Relaxed structures: Im-3m W(110) on Fm-3m La(100)

6 cells of W(110) on 3 of La(100), with [1-1-1] along [001]; the film is strained by +1.9% and −4.0% in the plane and +0.9% along its normal. The learned potential PET-MAD placed the film on the substrate, for up to three pairs of terminations. DFT then relaxed up to 6 Å on each side of the interface, with the rest of the substrate held and the rest of the film rigid, and the same atoms of each slab alone.

The interface (La15W36), relaxed in r2SCAN+rVV10:
51
Lattice="3.7156 3.7156 0 -7.4313 3.7156 0 0 0 38.4" pbc="T T F"
La -3.711 3.695 7.134
La 0.005 3.695 7.134
La -3.711 7.411 7.134
La -1.851 1.846 9.482
La -5.566 5.562 9.482
La -1.851 5.562 9.482
La 0 0 12.2
La -3.716 3.716 12.2
La 0 3.716 12.2
La -1.869 1.803 14.719
La -5.544 5.522 14.671
La -1.916 5.676 14.699
La -3.7 3.65 17.526
La 0.052 3.674 17.506
La -3.667 7.35 17.517
W 0.643 1.789 20.118
W -2.433 2.42 20.128
W -5.57 3.05 20.123
W 2.453 3.68 20.157
W -0.642 4.32 20.192
W -3.733 4.922 20.197
W -0.931 2.123 22.383
W -4.025 2.74 22.386
W 0.948 3.97 22.377
W -2.153 4.589 22.39
W -5.26 5.212 22.391
W -3.394 7.078 22.381
W 0.629 1.807 24.645
W -2.466 2.423 24.641
W -5.565 3.045 24.642
W 2.485 3.666 24.643
W -0.613 4.286 24.645
W -3.71 4.908 24.644
W -0.92 2.117 26.899
W -4.017 2.736 26.899
W 0.937 3.975 26.899
W -2.159 4.594 26.899
W -5.255 5.213 26.899
W -3.398 7.071 26.899
W 0.63 1.806 29.144
W -2.467 2.425 29.144
W -5.563 3.044 29.144
W 2.488 3.664 29.144
W -0.609 4.283 29.144
W -3.705 4.902 29.144
W -0.913 2.111 31.313
W -4.009 2.731 31.313
W 0.945 3.969 31.313
W -2.151 4.588 31.313
W -5.248 5.208 31.313
W -3.39 7.066 31.313

The strained slab of Im-3m W(110) alone (W36), relaxed in r2SCAN+rVV10:
36
Lattice="3.7156 3.7156 0 -7.4313 3.7156 0 0 0 25.6" pbc="T T F"
W 0.621 1.806 7.222
W -2.475 2.425 7.222
W -5.572 3.044 7.221
W 2.479 3.664 7.221
W -0.617 4.283 7.222
W -3.714 4.902 7.222
W -0.929 2.116 9.411
W -4.026 2.735 9.411
W 0.929 3.974 9.411
W -2.168 4.593 9.411
W -5.264 5.212 9.411
W -3.406 7.07 9.411
W 0.618 1.806 11.676
W -2.478 2.425 11.676
W -5.574 3.045 11.676
W 2.476 3.664 11.676
W -0.62 4.283 11.676
W -3.717 4.903 11.676
W -0.93 2.116 13.928
W -4.027 2.736 13.928
W 0.927 3.974 13.928
W -2.169 4.594 13.928
W -5.265 5.213 13.928
W -3.407 7.071 13.928
W 0.62 1.805 16.173
W -2.476 2.424 16.173
W -5.573 3.044 16.173
W 2.478 3.663 16.173
W -0.619 4.282 16.173
W -3.715 4.902 16.173
W -0.923 2.111 18.342
W -4.019 2.73 18.342
W 0.935 3.969 18.342
W -2.161 4.588 18.342
W -5.258 5.207 18.342
W -3.4 7.065 18.342
